Relaxed structures from a DFT study of F on O's site in a stack of amorphous SiO2 between Ru(0001) electrodes with 1.1 more O per nm²

They can include metastable forms and reference structures, such as a clean host or a free molecule. Learned potentials proposed many of the starting structures, and made any amorphous part.

A periodic cell (FO73Ru75Si36), relaxed in r2SCAN:
185
Lattice="9.7515 0 0 0.3751 9.7442 0 0.5397 -0.2174 29.5115" pbc="T T T"
Ru 2.138 1.305 0.046
Ru 4.777 1.972 0.039
Ru 8.185 5.171 0.045
Ru 9.304 0.612 0.108
Ru 7.407 2.621 0.095
Ru 0.241 3.268 0.061
Ru 2.925 3.937 0.063
Ru 5.556 4.551 0.095
Ru 1.09 5.863 0.092
Ru 3.632 6.452 0.083
Ru 6.304 7.122 0.116
Ru 8.941 7.806 0.122
Ru 1.8 8.48 0.124
Ru 4.437 9.032 0.11
Ru 7.063 9.714 0.144
Ru 3.654 0.871 2.121
Ru 6.28 1.533 2.119
Ru 8.927 2.171 2.148
Ru 1.79 2.823 2.095
Ru 4.406 3.463 2.105
Ru 7.04 4.127 2.132
Ru 9.667 4.764 2.139
Ru 5.169 6.063 2.134
Ru 7.784 6.713 2.139
Ru 1.035 0.239 2.152
Ru 2.533 5.406 2.167
Ru 0.634 7.346 2.17
Ru 3.302 8.008 2.169
Ru 5.922 8.666 2.169
Ru 8.554 9.318 2.155
Ru 6.664 0.022 4.293
Ru 9.295 0.671 4.288
Ru 2.163 1.323 4.29
Ru 4.792 1.96 4.277
Ru 7.415 2.618 4.279
Ru 0.289 3.266 4.314
Ru 2.906 3.911 4.294
Ru 5.537 4.553 4.282
Ru 8.176 5.21 4.291
Ru 1.037 5.85 4.307
Ru 3.667 6.496 4.29
Ru 6.288 7.15 4.29
Ru 8.917 7.804 4.302
Ru 1.779 8.454 4.293
Ru 4.415 9.107 4.299
Ru 3.649 0.899 6.402
Ru 6.269 1.541 6.421
Ru 1.78 2.832 6.45
Ru 4.397 3.488 6.447
Ru 7.036 4.14 6.447
Ru 5.135 6.078 6.437
Ru 7.78 6.712 6.416
Ru 3.252 8.01 6.396
Ru 5.908 8.682 6.447
Ru 8.559 9.334 6.383
Ru 1.036 0.236 6.473
Ru 8.916 2.179 6.458
Ru 9.662 4.791 6.507
Ru 2.518 5.421 6.492
Ru 0.661 7.367 6.464
Ru 6.632 0.09 8.518
Ru 9.313 0.718 8.519
Ru 2.164 1.343 8.496
Ru 4.786 2 8.486
Ru 7.395 2.67 8.476
Ru 10.032 3.225 8.513
Ru 2.904 3.901 8.505
Ru 5.502 4.535 8.478
Ru 8.132 5.228 8.521
Ru 3.676 6.51 8.495
Ru 6.282 7.137 8.486
Ru 8.896 7.798 8.47
Ru 1.804 8.459 8.513
Ru 4.369 9.085 8.459
Ru 1.051 5.928 8.642
O 8.48 9.353 9.982
O 7.68 6.889 10.139
Si 5.454 9.6 10.403
O 0.942 6.864 10.983
Si 7.837 8.249 11.063
O 4.468 1.023 11.353
O 6.361 8.755 11.488
O 8.789 8.182 12.322
Si 10.22 7.36 12.426
F 3.574 6.21 12.753
Si 3.955 0.921 12.874
O 2.326 1.233 12.887
O 1.466 8.438 13.196
O 9.769 6.273 13.591
O 4.061 9.182 13.556
O 4.972 1.817 13.747
Si 2.452 9.558 13.749
O 4.778 4.38 14.12
Si 4.24 5.896 14.136
O 8.181 4.157 14.357
O 5.465 6.924 14.4
O 0.639 2.599 14.688
Si 8.865 5.647 14.76
Si 4.691 2.953 14.862
O 1.784 0.347 15.272
O 3.135 6.052 15.328
O 3.208 2.673 15.408
Si 9.222 3.443 15.404
O 7.762 6.573 15.504
Si 1.8 1.946 15.618
Si 6.247 7.047 15.821
O 9.805 4.917 15.899
O 5.719 2.894 16.101
O 6.364 8.523 16.485
O 8.736 2.523 16.672
O 5.258 6.187 16.846
Si 3.605 6.395 16.837
O 1.466 2.296 17.181
O 3.304 7.955 17.169
Si 5.907 2.513 17.661
O 6.544 1.028 17.765
Si 9.801 2.547 17.935
Si 6.403 9.261 17.93
O 2.808 5.568 17.992
O 4.469 2.621 18.413
O 6.872 3.538 18.42
O 4.944 9.412 18.607
O 9.47 3.975 18.66
Si 3.611 8.533 18.654
O 7.304 8.427 18.97
O 9.817 1.449 19.135
O 2.394 9.441 19.137
Si 7.99 4.276 19.285
O 7.557 5.826 19.301
Si 2.985 5.873 19.602
O 3.867 7.248 19.639
Si 1.395 0.943 19.941
Si 3.876 2.952 19.874
Si 7.729 7.272 19.991
O 2.47 2.16 20.072
O 3.67 4.534 20.156
O 9.297 7.46 20.278
O 1.739 6.191 20.577
O 8.032 3.678 20.789
O 4.99 2.57 21.006
O 0.958 0.376 21.382
Si 10.212 6.738 21.392
O 6.929 7.298 21.415
O 9.504 5.457 22.091
Si 8.656 4.083 22.208
O 3.66 1.038 22.515
Si 4.749 2.235 22.557
O 10.362 7.86 22.554
O 9.562 2.884 22.818
Si 1.378 9.278 22.755
Si 6.794 7.856 22.927
O 7.827 9.12 23.111
O 7.41 4.286 23.215
O 5.32 8.482 23.151
O 2.796 8.676 23.237
O 6.02 1.606 23.33
O 4.198 3.522 23.391
Si 4.13 9.498 23.492
O 0.624 0.623 23.918
Si 6.998 0.579 24.108
O 7.01 6.701 24.05
Si 9.604 2.025 24.197
Si 7.123 5.154 24.542
O 8.146 1.534 24.689
Si 4.25 4.115 24.9
O 3.828 0.416 24.973
O 5.766 4.58 25.224
O 3.32 5.4 25.164
O 6.705 9.499 25.325
O 10.16 3.003 25.38
O 8.299 4.93 25.622
O 3.663 2.948 25.898
O 0.97 5.502 26.242
Si 3.808 1.395 26.251
Si 9.64 4.289 26.275
Si 2.493 6.013 26.424
O 2.68 7.644 26.378
Si 6.296 9.524 26.877
O 5.241 1.287 27.082
O 2.677 0.632 27.177
O 4.984 8.574 27.304
Si 3.263 8.696 27.507
O 7.607 9.177 27.691
O 9.37 3.805 27.811
O 3.015 5.454 27.881

A periodic cell (FO73Ru75Si36, net moment 1.4 μB), relaxed in HSE06:
185
Lattice="9.7515 0 0 0.3751 9.7442 0 0.5397 -0.2174 29.5115" pbc="T T T"
Ru 2.259 1.179 0.025
Ru 4.908 1.851 0.009
Ru 0.376 3.173 0.035
Ru 8.317 5.026 0.033
Ru 3.73 6.325 0.044
Ru 9.444 0.487 0.07
Ru 7.546 2.508 0.068
Ru 3.065 3.82 0.058
Ru 5.685 4.439 0.066
Ru 1.242 5.73 0.07
Ru 6.458 7.012 0.075
Ru 9.051 7.689 0.074
Ru 1.944 8.353 0.127
Ru 4.567 8.914 0.065
Ru 7.19 9.597 0.09
Ru 1.92 2.702 2.045
Ru 1.167 0.117 2.108
Ru 3.798 0.743 2.059
Ru 6.422 1.407 2.053
Ru 9.059 2.037 2.087
Ru 4.551 3.344 2.058
Ru 7.165 4 2.08
Ru 9.798 4.641 2.082
Ru 2.679 5.288 2.106
Ru 5.303 5.94 2.072
Ru 7.924 6.589 2.084
Ru 0.763 7.221 2.125
Ru 3.452 7.882 2.119
Ru 6.062 8.539 2.1
Ru 8.692 9.187 2.094
Ru 9.428 0.546 4.205
Ru 2.325 1.2 4.197
Ru 4.94 1.834 4.191
Ru 7.557 2.478 4.213
Ru 0.437 3.13 4.212
Ru 3.058 3.776 4.21
Ru 5.681 4.431 4.211
Ru 8.314 5.08 4.215
Ru 1.18 5.722 4.212
Ru 3.821 6.371 4.21
Ru 6.435 7.024 4.219
Ru 9.071 7.67 4.226
Ru 1.927 8.318 4.205
Ru 4.569 8.989 4.202
Ru 7.182 9.639 4.212
Ru 1.186 0.097 6.301
Ru 3.811 0.745 6.309
Ru 9.061 2.052 6.318
Ru 1.92 2.696 6.315
Ru 4.563 3.344 6.332
Ru 7.179 3.992 6.32
Ru 9.798 4.642 6.337
Ru 2.683 5.302 6.337
Ru 5.304 5.945 6.337
Ru 7.942 6.576 6.318
Ru 0.822 7.251 6.324
Ru 3.431 7.904 6.309
Ru 6.039 8.548 6.308
Ru 8.698 9.202 6.312
Ru 6.425 1.41 6.351
Ru 9.461 0.542 8.342
Ru 2.323 1.198 8.35
Ru 3.04 3.788 8.35
Ru 9.013 7.712 8.338
Ru 7.2 9.645 8.338
Ru 4.933 1.853 8.355
Ru 7.554 2.464 8.365
Ru 0.478 3.133 8.356
Ru 5.641 4.411 8.365
Ru 8.294 5.042 8.392
Ru 1.24 5.72 8.353
Ru 3.79 6.364 8.357
Ru 6.497 7.077 8.353
Ru 1.953 8.344 8.363
Ru 4.517 8.975 8.357
O 7.79 7.762 10.067
O 8.124 5.086 10.422
Si 8.133 6.53 11.054
O 9.56 6.815 11.846
O 6.929 6.64 12.233
O 5.547 8.951 12.607
O 2.716 0.604 12.818
F 4.365 6.526 13.027
O 1.905 5.672 13.139
Si 0.726 6.852 13.129
Si 5.909 7.456 13.073
O 1.551 8.227 13.318
Si 4.209 0.254 13.415
O 4.979 1.595 13.897
O 4.123 4.175 14.019
Si 3.266 5.521 13.959
Si 2.39 9.396 13.989
O 9.5 6.776 14.419
O 6.133 7.316 14.626
O 3.897 9.027 14.576
O 0.407 2.749 14.706
O 7.986 4.483 14.762
Si 4.412 2.785 14.866
O 1.209 0.389 15.175
O 2.974 2.32 15.374
Si 8.746 5.818 15.443
O 3.049 6.188 15.383
Si 1.455 1.923 15.643
Si 9.046 3.531 15.565
O 5.393 3.004 16.124
O 9.803 4.861 16.223
Si 6.317 7.266 16.23
O 7.774 6.616 16.434
O 8.519 2.535 16.744
O 6.308 8.757 16.803
O 5.136 6.372 16.883
Si 3.514 6.568 16.891
O 1.206 2.314 17.198
O 3.188 8.113 17.22
Si 5.654 2.732 17.722
O 6.342 1.286 17.976
Si 9.569 2.59 18.03
O 2.725 5.703 18.008
Si 6.251 9.517 18.232
O 6.619 3.832 18.366
O 4.222 2.82 18.456
O 9.219 4.018 18.723
Si 3.449 8.672 18.73
O 4.364 -0.132 18.766
O 2.188 9.542 19.137
O 9.627 1.511 19.229
Si 7.757 4.446 19.326
O 7.423 6.022 19.336
O 7.103 8.68 19.293
Si 2.846 5.998 19.634
O 3.742 7.366 19.664
Si 1.221 1.011 20.018
Si 3.666 3.067 19.955
O 2.271 2.252 20.117
O 3.461 4.649 20.222
Si 7.578 7.408 20.159
O 9.145 7.609 20.388
O 1.575 6.355 20.533
O 7.762 3.841 20.819
O 4.805 2.663 21.029
O 0.851 0.381 21.43
Si 10.084 6.831 21.443
O 6.804 7.269 21.568
O 9.411 5.495 22.047
Si 8.512 4.159 22.217
O 3.604 1.04 22.522
Si 4.667 2.255 22.587
O 10.292 7.894 22.636
O 9.415 2.913 22.726
Si 1.295 9.322 22.832
Si 6.696 7.888 23.068
O 7.751 9.14 23.137
O 5.995 1.626 23.234
O 5.22 8.503 23.239
O 7.354 4.387 23.296
O 2.71 8.74 23.313
O 4.152 3.507 23.469
Si 4.054 9.548 23.568
O 0.54 0.712 23.927
Si 6.941 0.637 24.104
Si 9.516 2.121 24.157
O 6.93 6.759 24.197
O 8.07 1.621 24.661
Si 7.071 5.206 24.659
O 3.789 0.526 25
Si 4.21 4.123 24.976
O 3.281 5.412 25.142
O 6.27 -0.163 25.316
O 10.111 3.129 25.266
O 5.725 4.584 25.297
O 8.26 4.991 25.706
O 3.651 2.973 25.997
O 0.954 5.585 26.206
Si 3.821 1.419 26.343
Si 9.648 4.357 26.279
O 2.73 7.677 26.346
Si 2.49 6.057 26.419
Si 6.338 9.543 26.904
O 5.273 1.302 27.126
O 2.724 0.607 27.247
O 5.044 8.57 27.29
Si 3.325 8.653 27.54
O 7.696 9.195 27.613
O 9.474 3.774 27.772
O 3.04 5.458 27.828

A periodic cell (FO73Ru75Si36), relaxed in HSE06:
185
Lattice="9.7515 0 0 0.3751 9.7442 0 0.5397 -0.2174 29.5115" pbc="T T T"
Ru 4.8 2.003 0.047
Ru 9.334 0.657 0.122
Ru 2.169 1.335 0.059
Ru 7.457 2.694 0.105
Ru 0.26 3.334 0.083
Ru 2.948 4.015 0.08
Ru 5.577 4.603 0.098
Ru 8.22 5.192 0.067
Ru 1.136 5.902 0.125
Ru 3.629 6.506 0.115
Ru 6.349 7.203 0.12
Ru 8.961 7.879 0.129
Ru 4.453 9.082 0.126
Ru 6.705 0.014 0.16
Ru 1.831 8.527 0.157
Ru 1.06 0.301 2.146
Ru 3.683 0.928 2.102
Ru 6.304 1.593 2.091
Ru 8.958 2.223 2.135
Ru 1.822 2.872 2.084
Ru 4.442 3.518 2.084
Ru 7.056 4.189 2.116
Ru 9.692 4.822 2.12
Ru 2.554 5.461 2.149
Ru 5.201 6.117 2.118
Ru 7.813 6.764 2.126
Ru 8.581 9.379 2.127
Ru 0.657 7.396 2.155
Ru 3.335 8.068 2.176
Ru 5.95 8.723 2.159
Ru 6.69 0.09 4.245
Ru 9.329 0.739 4.245
Ru 4.832 2.025 4.243
Ru 7.443 2.679 4.232
Ru 2.939 3.961 4.243
Ru 5.562 4.613 4.239
Ru 8.205 5.274 4.244
Ru 3.701 6.547 4.245
Ru 6.322 7.213 4.247
Ru 1.803 8.516 4.232
Ru 2.196 1.394 4.256
Ru 0.333 3.322 4.26
Ru 1.064 5.913 4.291
Ru 8.947 7.86 4.251
Ru 4.453 9.175 4.264
Ru 3.685 0.967 6.339
Ru 7.816 6.771 6.345
Ru 3.284 8.063 6.313
Ru 8.585 9.408 6.296
Ru 1.057 0.295 6.401
Ru 6.298 1.597 6.356
Ru 8.944 2.246 6.4
Ru 1.81 2.911 6.373
Ru 4.437 3.557 6.393
Ru 7.073 4.2 6.379
Ru 9.698 4.849 6.397
Ru 2.537 5.499 6.391
Ru 5.167 6.137 6.356
Ru 0.706 7.413 6.393
Ru 5.948 8.748 6.382
Ru 6.679 0.14 8.446
Ru 9.338 0.801 8.436
Ru 2.189 1.375 8.396
Ru 4.803 2.056 8.399
Ru 7.414 2.728 8.388
Ru 0.335 3.289 8.412
Ru 2.915 4.014 8.416
Ru 5.59 4.601 8.387
Ru 8.202 5.316 8.436
Ru 3.665 6.612 8.405
Ru 6.315 7.199 8.386
Ru 8.942 7.854 8.36
Ru 1.904 8.546 8.39
Ru 4.419 9.165 8.368
Ru 1.127 6.14 9.153
O 8.517 9.366 9.869
O 7.619 6.896 10.052
Si 5.125 -0.06 10.315
Si 7.842 8.264 10.928
O 0.933 6.548 11.098
O 4.431 1.006 11.327
O 6.41 8.835 11.401
O 8.828 8.129 12.163
Si 10.17 7.256 12.453
Si 3.92 0.86 12.838
F 3.552 6.101 12.796
O 2.284 1.147 12.853
O 1.462 8.325 13.142
O 4.032 9.116 13.511
O 9.649 6.254 13.637
O 4.917 1.747 13.746
Si 2.424 9.472 13.702
O 4.742 4.301 14.193
Si 4.209 5.813 14.186
O 8.125 4.087 14.385
O 5.426 6.851 14.442
O 0.576 2.507 14.682
Si 8.792 5.57 14.807
Si 4.637 2.853 14.888
O 1.724 0.247 15.221
O 3.145 2.566 15.4
Si 9.178 3.36 15.411
O 3.097 5.998 15.363
Si 1.739 1.839 15.598
O 7.704 6.482 15.577
O 9.768 4.831 15.901
Si 6.197 6.989 15.866
O 5.649 2.779 16.14
O 6.337 8.47 16.509
O 8.692 2.448 16.681
O 5.201 6.151 16.891
Si 3.551 6.352 16.873
O 1.408 2.178 17.161
O 3.244 7.909 17.204
Si 5.874 2.444 17.704
O 6.52 0.964 17.816
Si 9.762 2.463 17.939
O 2.759 5.523 18.024
Si 6.379 9.197 17.959
O 6.844 3.48 18.445
O 4.45 2.561 18.47
O 4.917 9.342 18.624
O 9.435 3.893 18.659
Si 3.579 8.478 18.685
O 7.277 8.351 18.986
O 9.797 1.384 19.154
O 2.379 9.39 19.189
Si 7.971 4.212 19.31
O 7.547 5.763 19.349
Si 2.949 5.825 19.63
O 3.839 7.191 19.659
Si 3.845 2.906 19.92
Si 1.37 0.896 19.975
Si 7.702 7.217 20.029
O 2.439 2.116 20.099
O 3.629 4.486 20.181
O 9.264 7.421 20.321
O 1.71 6.158 20.601
O 8.038 3.631 20.818
O 4.95 2.538 21.06
O 0.939 0.347 21.421
Si 10.194 6.709 21.426
O 6.893 7.281 21.444
O 9.495 5.425 22.122
Si 8.648 4.054 22.239
O 3.626 1.036 22.596
Si 4.726 2.219 22.615
O 10.363 7.833 22.579
Si 1.364 9.256 22.796
O 9.551 2.863 22.86
Si 6.762 7.84 22.955
O 7.797 9.097 23.148
O 7.405 4.275 23.241
O 5.295 8.475 23.191
O 2.778 8.668 23.298
O 5.997 1.578 23.373
O 4.202 3.519 23.438
Si 4.111 9.489 23.558
O 0.597 0.601 23.951
O 6.985 6.684 24.071
Si 6.976 0.554 24.15
Si 9.584 2.005 24.237
Si 7.126 5.145 24.567
O 8.126 1.511 24.717
Si 4.263 4.108 24.947
O 3.824 0.396 25.041
O 3.341 5.394 25.217
O 5.781 4.566 25.262
O 10.133 2.984 25.419
O 6.695 9.485 25.377
O 8.315 4.942 25.635
O 3.687 2.935 25.939
Si 3.824 1.388 26.309
Si 9.641 4.287 26.304
O 0.99 5.482 26.27
O 2.687 7.646 26.411
Si 2.504 6.016 26.464
Si 6.299 9.51 26.934
O 5.26 1.283 27.135
O 2.69 0.649 27.243
O 4.975 8.586 27.372
Si 3.251 8.697 27.552
O 7.604 9.115 27.732
O 9.362 3.82 27.842
O 3.028 5.477 27.924

A periodic cell (FO73Ru75Si36, net moment 0.7 μB), relaxed in HSE06:
185
Lattice="9.7515 0 0 0.3751 9.7442 0 0.5397 -0.2174 29.5115" pbc="T T T"
Ru 2.288 1.201 0.011
Ru 7.582 2.548 0.046
Ru 0.398 3.201 0.021
Ru 3.089 3.852 0.037
Ru 5.71 4.462 0.048
Ru 8.342 5.055 0.027
Ru 3.755 6.354 0.033
Ru 9.469 0.513 0.055
Ru 1.268 5.759 0.06
Ru 6.488 7.047 0.06
Ru 9.079 7.718 0.063
Ru 1.97 8.379 0.123
Ru 4.588 8.936 0.059
Ru 7.215 9.621 0.081
Ru 3.828 0.773 2.042
Ru 6.45 1.439 2.033
Ru 1.951 2.733 2.027
Ru 4.581 3.371 2.038
Ru 1.196 0.149 2.098
Ru 9.089 2.067 2.072
Ru 7.192 4.03 2.066
Ru 9.826 4.671 2.068
Ru 2.708 5.315 2.093
Ru 5.335 5.97 2.054
Ru 7.952 6.621 2.074
Ru 0.79 7.249 2.114
Ru 3.48 7.911 2.108
Ru 6.092 8.569 2.087
Ru 8.721 9.22 2.08
Ru 9.46 0.582 4.189
Ru 2.358 1.231 4.18
Ru 4.972 1.864 4.172
Ru 7.589 2.508 4.195
Ru 0.468 3.161 4.197
Ru 3.09 3.806 4.188
Ru 5.71 4.464 4.193
Ru 8.343 5.109 4.197
Ru 1.213 5.754 4.196
Ru 3.856 6.4 4.192
Ru 6.463 7.054 4.202
Ru 9.104 7.701 4.207
Ru 1.959 8.351 4.188
Ru 4.6 9.021 4.184
Ru 7.21 9.673 4.195
Ru 1.218 0.128 6.29
Ru 3.848 0.774 6.297
Ru 6.457 1.441 6.339
Ru 9.094 2.086 6.3
Ru 1.955 2.734 6.297
Ru 4.594 3.376 6.317
Ru 7.213 4.024 6.308
Ru 9.83 4.672 6.324
Ru 2.718 5.328 6.327
Ru 5.334 5.975 6.32
Ru 7.975 6.604 6.291
Ru 0.862 7.281 6.298
Ru 3.466 7.937 6.303
Ru 6.072 8.583 6.292
Ru 8.732 9.239 6.287
Ru 9.498 0.576 8.323
Ru 2.347 1.222 8.327
Ru 4.966 1.886 8.339
Ru 7.589 2.5 8.349
Ru 0.512 3.171 8.341
Ru 3.074 3.827 8.332
Ru 1.269 5.742 8.338
Ru 3.814 6.395 8.336
Ru 6.538 7.118 8.322
Ru 9.051 7.755 8.29
Ru 1.993 8.383 8.339
Ru 4.551 9.013 8.342
Ru 7.247 9.658 8.331
Ru 5.676 4.438 8.351
Ru 8.326 5.091 8.378
O 7.83 7.883 9.964
O 8.148 5.264 10.341
Si 8.188 6.699 11.052
O 9.655 6.954 11.728
O 7.067 6.849 12.209
F 4.492 6.764 12.347
O 5.617 9.069 12.643
O 2.683 0.54 12.895
Si 5.786 7.467 12.914
Si 0.665 6.829 13.137
O 1.7 5.568 13.168
O 1.505 8.168 13.434
Si 4.209 0.252 13.477
O 4.946 1.627 13.915
Si 2.403 9.307 14.082
O 3.94 4.157 14.186
O 9.265 6.694 14.28
Si 2.477 4.903 14.449
O 5.895 7.154 14.477
O 7.932 4.275 14.647
O 3.929 8.999 14.639
O 0.392 2.6 14.753
Si 4.366 2.767 14.929
O 1.211 0.278 15.282
Si 8.56 5.691 15.303
O 3.011 2.125 15.513
Si 9.005 3.422 15.539
O 2.68 6.163 15.468
Si 1.462 1.818 15.714
O 9.665 4.824 16.144
Si 6.097 7.139 16.066
O 5.391 2.99 16.158
O 7.526 6.414 16.283
O 6.211 8.62 16.697
O 8.496 2.475 16.773
O 4.916 6.312 16.81
Si 3.299 6.517 16.899
O 1.192 2.275 17.252
O 3.026 8.065 17.28
Si 5.639 2.643 17.726
O 6.296 1.171 17.892
Si 9.547 2.55 18.048
O 2.596 5.659 18.094
Si 6.211 9.394 18.114
O 6.609 3.699 18.443
O 4.211 2.741 18.483
O 9.212 3.987 18.732
O 4.729 9.502 18.73
Si 3.404 8.617 18.755
O 7.117 8.593 19.176
O 2.196 9.529 19.23
O 9.605 1.493 19.274
Si 7.748 4.382 19.335
O 7.403 5.953 19.334
Si 2.809 5.956 19.69
O 3.692 7.327 19.716
Si 3.66 3.039 19.964
Si 1.206 1.012 20.056
Si 7.565 7.363 20.1
O 2.255 2.251 20.172
O 3.479 4.618 20.256
O 9.127 7.554 20.402
O 1.566 6.283 20.651
O 7.78 3.813 20.85
O 4.806 2.629 21.042
O 0.821 0.406 21.485
Si 10.055 6.81 21.487
O 6.768 7.282 21.515
O 9.361 5.506 22.145
Si 8.508 4.138 22.245
O 3.577 1.044 22.567
Si 4.659 2.244 22.591
O 10.262 7.899 22.665
O 9.43 2.906 22.763
Si 1.28 9.315 22.856
Si 6.683 7.874 23.016
O 7.737 9.127 23.119
O 5.214 8.493 23.245
O 5.972 1.609 23.266
O 7.34 4.32 23.335
O 2.696 8.724 23.342
O 4.161 3.506 23.478
Si 4.044 9.53 23.573
O 0.546 0.693 23.983
Si 6.938 0.615 24.092
O 6.93 6.741 24.149
Si 9.513 2.099 24.177
Si 7.065 5.203 24.65
O 8.062 1.595 24.67
O 3.797 0.482 25.029
Si 4.217 4.122 24.973
O 3.262 5.394 25.15
O 10.088 3.111 25.306
O 5.716 4.614 25.323
O 6.66 9.552 25.319
O 8.249 5.011 25.723
O 3.672 2.966 26.006
Si 3.84 1.413 26.337
Si 9.625 4.352 26.284
O 0.949 5.57 26.259
Si 2.487 6.047 26.42
O 2.728 7.669 26.355
Si 6.351 9.528 26.892
O 5.292 1.289 27.135
O 2.745 0.614 27.267
O 5.053 8.563 27.307
Si 3.334 8.656 27.525
O 7.697 9.162 27.622
O 9.442 3.768 27.791
O 3.063 5.468 27.837
Ru 5.471 1.657 29.498

A periodic cell (O74Ru75Si36, net moment 1.4 μB), relaxed in HSE06:
185
Lattice="9.7515 0 0 0.3751 9.7442 0 0.5397 -0.2174 29.5115" pbc="T T T"
Ru 9.411 0.61 0.131
Ru 2.245 1.287 0.075
Ru 4.876 1.952 0.057
Ru 7.532 2.651 0.109
Ru 0.335 3.291 0.09
Ru 3.02 3.964 0.095
Ru 5.654 4.557 0.108
Ru 8.291 5.148 0.083
Ru 1.214 5.861 0.138
Ru 3.702 6.455 0.119
Ru 6.428 7.148 0.133
Ru 9.037 7.821 0.145
Ru 4.529 9.031 0.135
Ru 1.912 8.476 0.178
Ru 7.157 9.71 0.159
Ru 3.766 0.872 2.116
Ru 6.388 1.537 2.095
Ru 9.04 2.167 2.141
Ru 1.899 2.824 2.096
Ru 4.523 3.463 2.094
Ru 7.141 4.138 2.13
Ru 9.776 4.769 2.135
Ru 5.281 6.066 2.128
Ru 7.896 6.717 2.141
Ru 8.663 9.325 2.138
Ru 1.144 0.246 2.167
Ru 2.643 5.409 2.159
Ru 0.741 7.347 2.177
Ru 3.419 8.012 2.191
Ru 6.034 8.67 2.167
Ru 7.526 2.624 4.236
Ru 5.652 4.555 4.246
Ru 6.784 0.028 4.259
Ru 9.417 0.68 4.263
Ru 2.289 1.337 4.272
Ru 4.914 1.963 4.254
Ru 0.419 3.261 4.277
Ru 3.032 3.905 4.261
Ru 8.293 5.213 4.252
Ru 1.158 5.855 4.299
Ru 3.79 6.493 4.263
Ru 6.404 7.158 4.261
Ru 9.037 7.809 4.27
Ru 1.896 8.457 4.255
Ru 4.548 9.116 4.278
Ru 7.909 6.706 6.344
Ru 3.392 8.011 6.344
Ru 8.692 9.345 6.322
Ru 1.15 0.245 6.415
Ru 3.789 0.899 6.369
Ru 6.399 1.539 6.36
Ru 9.036 2.172 6.425
Ru 1.916 2.846 6.395
Ru 4.531 3.487 6.419
Ru 7.172 4.134 6.395
Ru 9.79 4.789 6.393
Ru 2.63 5.432 6.403
Ru 5.262 6.075 6.381
Ru 0.8 7.347 6.404
Ru 6.039 8.691 6.404
Ru 2.302 1.322 8.419
Ru 4.903 1.996 8.43
Ru 7.522 2.676 8.4
Ru 0.423 3.236 8.429
Ru 3.002 3.955 8.436
Ru 5.692 4.534 8.402
Ru 8.285 5.242 8.44
Ru 3.771 6.568 8.428
Ru 6.418 7.144 8.398
Ru 9.043 7.772 8.38
Ru 1.991 8.487 8.405
Ru 4.558 9.09 8.424
Ru 6.788 0.066 8.458
Ru 9.467 0.762 8.468
Ru 1.283 6.063 9.156
O 8.682 9.289 9.807
O 7.872 6.847 9.939
Si 5.729 9.519 10.406
O 1.147 6.356 10.971
Si 8.176 8.141 10.961
O 4.69 0.879 11.378
O 6.72 8.679 11.429
O 9.298 7.918 11.996
Si 0.944 7.016 12.599
O 2.393 1.282 12.715
Si 4.026 1.022 12.845
O 2.403 6.186 13.057
O 1.59 8.498 13.079
O 4.964 2.058 13.643
Si 2.105 -0.079 13.666
O 9.635 6.27 13.676
O 4.121 9.386 13.679
O 4.259 4.475 14.096
O 8.083 4.085 14.244
Si 3.462 5.896 14.21
O 4.708 6.958 14.439
Si 8.544 5.651 14.673
O 0.635 2.856 14.757
Si 4.537 3.075 14.835
O 1.577 0.444 15.119
O 7.223 6.496 15.092
Si 9.072 3.514 15.423
O 3.183 2.503 15.462
Si 1.693 1.988 15.62
O 2.637 5.858 15.62
Si 5.78 6.989 15.666
O 9.314 5.042 16.004
O 5.584 3.079 16.082
O 6.091 8.418 16.401
O 8.663 2.491 16.644
O 4.974 6.107 16.823
Si 3.334 6.295 16.986
O 1.374 2.253 17.196
O 3.081 7.869 17.308
O 6.295 0.994 17.569
Si 5.772 2.534 17.605
Si 6.239 9.201 17.814
Si 9.704 2.512 17.929
O 2.637 5.497 18.215
O 4.383 2.675 18.447
O 6.81 3.438 18.437
O 4.842 9.326 18.615
O 9.371 3.933 18.66
Si 3.499 8.476 18.745
O 7.234 8.402 18.826
O 9.739 1.423 19.141
Si 7.896 4.255 19.275
O 7.457 5.806 19.283
O 2.327 9.418 19.262
Si 2.897 5.849 19.782
O 3.778 7.221 19.762
Si 3.801 2.954 19.92
Si 7.634 7.285 19.912
Si 1.312 0.957 19.975
O 2.387 2.172 20.088
O 3.608 4.516 20.322
O 9.198 7.445 20.27
O 1.656 6.192 20.747
O 7.958 3.718 20.806
O 4.904 2.507 21.043
O 6.819 7.386 21.336
O 0.869 0.449 21.437
Si 10.087 6.783 21.442
Si 8.572 4.116 22.227
O 9.357 5.526 22.159
O 3.541 1.085 22.637
Si 4.669 2.241 22.604
O 10.247 7.937 22.568
O 9.506 2.935 22.834
Si 1.298 9.331 22.791
Si 6.699 7.885 22.869
O 7.731 9.141 23.094
O 5.231 8.506 23.154
O 7.344 4.268 23.266
O 2.7 8.707 23.298
O 5.92 1.594 23.389
O 4.177 3.559 23.425
Si 4.048 9.509 23.552
O 0.563 0.675 23.96
O 6.936 6.716 23.978
Si 6.936 0.579 24.121
Si 9.531 2.074 24.208
Si 7.079 5.201 24.547
O 8.075 1.555 24.678
Si 4.238 4.127 24.937
O 3.803 0.366 25.063
O 3.273 5.378 25.221
O 5.735 4.642 25.267
O 10.064 3.055 25.401
O 6.701 9.485 25.363
O 8.265 5.03 25.639
O 3.705 2.928 25.932
Si 3.843 1.382 26.308
Si 9.583 4.345 26.302
O 0.948 5.53 26.323
O 2.707 7.647 26.435
Si 2.481 6.02 26.48
Si 6.334 9.514 26.921
O 5.282 1.278 27.138
O 2.736 0.641 27.286
O 5.025 8.572 27.387
Si 3.304 8.686 27.565
O 7.648 9.151 27.721
O 9.331 3.832 27.84
O 3.04 5.465 27.928
